Relaxed structures from a DFT study of Ga on Al's site next to a vacancy of Al in Al2O3 (R-3c)

They can include metastable forms, forms that only their symmetry keeps from distorting, and reference structures, such as a clean host or a free molecule. Many lattices were held, and may come from another functional. Learned potentials proposed many of the starting structures, and made any amorphous part.

A supercell with the defect (74 Al, 1 Ga and 114 O atoms, charge -3), relaxed in r2SCAN:
189
Lattice="4.7596 10.9917 -4.3321 7.1393 -9.6178 -4.3321 -11.8989 -1.374 -4.3321" pbc="T T T"
Al -0.002 0.011 -11.053
Al 0 -2.75 -10.583
Ga -2.531 1.268 -10.56
Al 2.391 1.359 -10.613
O -3.111 -5.388 -9.754
O -3.109 -2.861 -9.768
O 4.013 1.266 -9.774
O -3.143 2.91 -9.755
O 1.651 2.856 -9.76
O -0.921 4.118 -9.757
O -0.92 -4.128 -9.746
O 1.651 -2.866 -9.739
O -0.712 -1.278 -9.729
O 4.025 -1.268 -9.728
O 1.47 -0.007 -9.744
O -0.691 1.251 -9.737
O -3.105 5.402 -9.747
O -3.255 -0.086 -9.614
O 6.213 0 -9.636
Al -4.771 -5.477 -8.927
Al 0.006 -5.501 -8.899
Al -2.369 -1.401 -8.859
Al 2.378 -1.384 -8.902
Al 7.161 -1.419 -8.911
Al -0.002 2.739 -8.918
Al -4.779 2.755 -8.867
Al 4.71 2.751 -8.916
Al -2.377 6.881 -8.899
Al 7.136 1.373 -8.683
Al -4.78 -0.012 -8.603
Al -4.749 -8.232 -8.435
Al -2.386 -4.127 -8.43
Al 2.39 -4.139 -8.405
Al 0.003 -0.001 -8.414
Al 4.733 -0.04 -8.417
Al 9.567 -0.009 -8.426
Al -2.385 4.124 -8.426
Al 2.375 4.123 -8.427
Al -4.749 8.261 -8.406
O 7.866 -0.112 -7.7
O 5.489 1.49 -7.702
O 8.042 2.747 -7.733
O -3.838 -9.615 -7.589
O -6.4 -8.318 -7.635
O -1.669 -8.341 -7.601
O -4.029 -6.751 -7.591
O 0.729 -6.766 -7.559
O -6.222 -5.5 -7.585
O -1.459 -5.494 -7.584
O 3.304 -5.503 -7.582
O -4.041 -4.237 -7.594
O 0.732 -4.233 -7.575
O 5.491 -4.229 -7.589
O -1.638 -2.657 -7.585
O 3.111 -2.643 -7.569
O 7.869 -2.646 -7.602
O -3.825 -1.39 -7.561
O 0.926 -1.381 -7.573
O 5.669 -1.385 -7.556
O 10.449 -1.384 -7.575
O -6.425 -0.122 -7.573
O 3.099 -0.116 -7.573
O -4.033 1.501 -7.58
O 0.746 1.486 -7.576
O 10.294 1.467 -7.593
O -1.452 2.739 -7.599
O 3.295 2.752 -7.601
O -4.029 4.032 -7.579
O 0.726 4.007 -7.59
O 5.484 4.03 -7.557
O -6.408 5.614 -7.573
O -1.653 5.605 -7.583
O 3.111 5.604 -7.586
O 0.919 6.844 -7.599
O -3.839 6.874 -7.574
O -6.402 8.134 -7.569
O -1.642 8.137 -7.558
O -4.023 9.735 -7.58
O -6.447 -2.67 -7.53
O -1.607 -0.126 -7.537
O -6.231 2.793 -7.535
Al -2.404 1.354 -6.753
Al 2.403 -7.026 -6.736
Al -7.134 -6.886 -6.746
Al -2.381 -6.87 -6.747
Al -0.008 -2.751 -6.726
Al -4.767 -2.724 -6.747
Al 4.778 -2.745 -6.717
Al 9.492 -2.739 -6.738
Al -7.113 1.364 -6.749
Al 2.404 1.392 -6.737
Al -4.755 5.492 -6.726
Al 0.001 5.494 -6.746
Al 4.753 5.481 -6.716
Al -2.256 9.715 -6.732
Al -4.763 -5.491 -6.27
Al 0.025 -5.505 -6.26
Al 4.743 -5.496 -6.283
Al 2.377 -1.375 -6.251
Al 7.117 -1.211 -6.264
Al -9.511 2.749 -6.27
Al -0.001 2.738 -6.268
Al 4.913 2.688 -6.269
Al -2.383 6.897 -6.259
Al 2.386 6.885 -6.281
Al -7.115 -1.356 -6.241
Al -2.413 -1.363 -6.235
Al -4.754 2.719 -6.24
Al 7.14 6.873 -6.25
O 3.848 -6.855 -5.452
O -3.289 -2.796 -5.457
O -7.913 0.124 -5.462
O -3.075 2.67 -5.464
O 6.424 -8.125 -5.431
O -0.931 -6.861 -5.423
O -3.112 -5.614 -5.423
O 1.649 -5.593 -5.398
O 6.413 -5.595 -5.439
O -5.492 -4.029 -5.409
O -0.723 -4.022 -5.414
O 4.029 -4.012 -5.412
O -8.069 -2.736 -5.401
O 1.451 -2.745 -5.408
O 6.215 -2.737 -5.419
O -10.261 -1.485 -5.415
O -5.487 -1.503 -5.416
O -0.735 -1.496 -5.403
O 4.005 -1.497 -5.396
O -3.097 0.124 -5.42
O 1.647 0.112 -5.414
O -10.443 1.38 -5.425
O -5.697 1.38 -5.42
O -0.905 1.377 -5.412
O 3.847 1.37 -5.44
O -7.88 2.649 -5.411
O 1.654 2.64 -5.422
O -5.479 4.235 -5.401
O -0.721 4.233 -5.426
O 4.041 4.23 -5.418
O -3.295 5.508 -5.414
O 1.466 5.493 -5.429
O 6.215 5.524 -5.395
O -0.73 6.746 -5.423
O 4.027 6.762 -5.41
O 1.655 8.337 -5.442
O 6.415 8.36 -5.408
O 3.847 9.608 -5.405
O 4.032 -9.735 -5.31
O 1.645 -8.127 -5.314
O 6.344 0.036 -5.298
O 6.384 2.715 -5.304
Al 4.789 -8.2 -4.583
Al -2.38 -4.121 -4.578
Al 2.376 -4.11 -4.57
Al -9.516 0 -4.58
Al -0.006 -0.002 -4.568
Al -2.381 4.121 -4.581
Al 2.401 4.122 -4.593
Al 4.769 8.244 -4.571
Al 4.75 -0.007 -4.545
Al -4.76 -0.001 -4.371
Al 2.351 -6.818 -4.097
Al -4.754 -2.75 -4.116
Al -0.021 -2.748 -4.072
Al 4.761 -2.744 -4.086
Al -7.142 1.372 -4.117
Al -2.38 1.378 -4.119
Al 2.385 1.377 -4.098
Al 0.005 5.488 -4.096
Al 4.757 5.497 -4.085
O -3.996 -1.344 -3.361
O -6.305 0.011 -3.361
O -3.978 1.332 -3.364
O 3.283 -0.003 -3.255
O 0.734 1.263 -3.255
O -1.628 2.87 -3.273
O 3.114 2.869 -3.263
O 0.929 4.12 -3.26
O 3.102 5.395 -3.25
O 3.109 -5.369 -3.245
O 0.914 -4.119 -3.236
O -1.66 -2.858 -3.247
O 3.1 -2.857 -3.243
O 0.728 -1.265 -3.245
O -1.465 0.005 -3.229
Al 2.381 -1.365 -2.396
Al -2.525 -1.314 -2.401
Al 0.001 2.75 -2.419
Al -0.022 -0.017 -1.928
